Relaxed surfaces of TlBiS2 (R-3m)

Miller indices refer to the conventional cell with roughly a = 4.1 Å, c = 21.9 Å. A slab's termination, or an adsorbate's site, needn't be the most stable one. Unless it was free, the lattice is the bulk crystal's, which may come from another functional.

A (0001) slab (4 Bi, 8 S and 4 Tl atoms), relaxed in r2SCAN+rVV10:
16
Lattice="4.0952 0 0 0 7.0931 0 0 0 29.1921" pbc="T T F"
Tl 0 0.054 7.534
S 2.048 5.99 9.305
S 0 2.307 9.377
Bi 2.048 1.202 10.889
Bi 0 4.739 10.931
S 2.048 3.616 12.452
S 0 7.016 12.508
Tl 0 2.336 14.608
Tl 2.048 5.939 14.584
S 2.048 1.259 16.684
S 0 4.659 16.74
Bi 2.048 3.536 18.261
Bi 0 7.073 18.303
S 2.048 5.968 19.815
S 0 2.285 19.888
Tl 2.048 1.128 21.658

A (0001) slab (2 Bi, 4 S and 2 Tl atoms), relaxed in r2SCAN+rVV10 with the first 3 atoms held:
8
Lattice="4.0952 0 0 -2.0476 3.5466 0 0 0 27.0773" pbc="T T F"
Bi 2.048 1.182 10.913
S 0 0 12.481
Tl 0 2.364 14.596
Tl 0 0 7.409
S 0 2.364 9.128
S 2.048 1.182 16.288
Bi 0 0 18.109
S 0 2.364 19.484

A (10-14) slab (5 Bi, 10 S and 5 Tl atoms), relaxed in r2SCAN+rVV10:
20
Lattice="4.0952 0 0 0 8.7533 0 0 0 26.6933" pbc="T T F"
Tl 2.048 3.034 7.307
S 0 0.686 7.503
S 0 5.516 7.529
Bi 2.048 7.354 7.537
S 2.048 7.56 10.144
Bi 0 0.798 10.216
S 2.048 2.735 10.455
Tl 0 5.103 10.467
S 0 0.526 13.057
Bi 2.048 2.461 13.347
Tl 2.048 6.837 13.347
S 0 4.396 13.636
S 2.048 2.187 16.238
Tl 0 8.572 16.226
Bi 0 4.123 16.477
S 2.048 6.114 16.549
S 0 4.235 19.19
Bi 2.048 6.321 19.156
S 0 8.159 19.165
Tl 2.048 1.887 19.387

A (10-17) slab (14 Bi, 28 S and 14 Tl atoms), relaxed in r2SCAN+rVV10:
56
Lattice="8.1904 0 0 -2.0476 11.0788 0 0 0 30.9663" pbc="T T F"
Tl 6.138 10.845 7.382
S -0.085 8.816 8.09
S 4.176 8.816 8.105
Bi 2.042 6.723 8.59
Bi 6.143 6.896 8.588
S 0.054 4.984 9.013
S 4.037 4.993 9.02
Tl 2.063 2.705 9.53
Tl 6.128 2.727 9.616
S -0.02 0.39 10.319
S 4.113 0.373 10.323
Bi 0.017 9.59 10.649
Bi 4.079 9.59 10.662
S 2.031 7.61 11.037
S 6.157 7.584 11.088
Tl 0.007 5.317 12.007
Tl 4.087 5.333 12.015
S 2.051 3.005 12.69
S 6.139 3.024 12.694
Bi 4.095 1.06 13.093
Bi 0.001 1.068 13.15
S -0.004 10.241 13.568
S 4.099 10.243 13.594
Tl 2.054 7.926 14.297
Tl 6.138 7.941 14.299
S -0.003 5.661 15.18
S 4.099 5.651 15.18
Bi 2.065 3.725 15.473
Bi 6.125 3.74 15.493
S 0.003 1.804 15.786
S 4.092 1.814 15.787
Tl 0.005 10.603 16.668
Tl 4.088 10.618 16.67
S 2.044 8.301 17.373
S 6.147 8.302 17.399
Bi -0.001 6.397 17.816
Bi 4.096 6.405 17.874
S 2.051 4.441 18.273
S 6.14 4.459 18.276
Tl -0.007 2.148 18.959
Tl 4.103 2.132 18.951
S 4.112 10.934 19.929
S -0.014 10.96 19.878
Bi 2.064 8.953 20.305
Bi 6.126 8.954 20.317
S 0.02 7.075 20.647
S 4.078 7.092 20.643
Tl 2.062 4.738 21.35
Tl 6.128 4.76 21.436
S 4.154 2.472 21.946
S -0.054 2.481 21.953
Bi 2.047 0.569 22.378
Bi 6.148 0.742 22.376
S 1.967 9.727 22.861
S 6.228 9.727 22.877
Tl 0.005 7.699 23.584

A (1 0 -1 10) slab (7 Bi, 14 S and 7 Tl atoms), relaxed in r2SCAN+rVV10:
28
Lattice="4.0952 0 0 0 13.9289 0 0 0 27.1248" pbc="T T F"
S 0 2.64 7.258
Bi 2.048 0.963 8.085
Tl 0 7.974 8.243
S 0 13.096 8.987
S 2.048 6.012 9.077
Bi 0 4.017 9.573
Tl 2.048 11.039 9.691
S 2.048 2.25 10.395
S 0 8.713 11.052
Tl 0 0.052 11.746
Bi 2.048 6.877 11.738
S 0 4.997 12.257
S 2.048 11.773 12.734
Tl 2.048 3.01 13.562
Bi 0 9.975 13.562
S 2.048 8.176 14.391
S 0 1.023 14.868
Tl 0 5.968 15.379
Bi 2.048 13.072 15.387
S 0 11.236 16.073
S 2.048 3.77 16.73
Tl 2.048 8.91 17.434
Bi 0 2.003 17.552
S 2.048 0.008 18.048
S 0 6.853 18.138
Tl 0 11.975 18.882
Bi 2.048 5.057 19.04
S 0 3.38 19.866
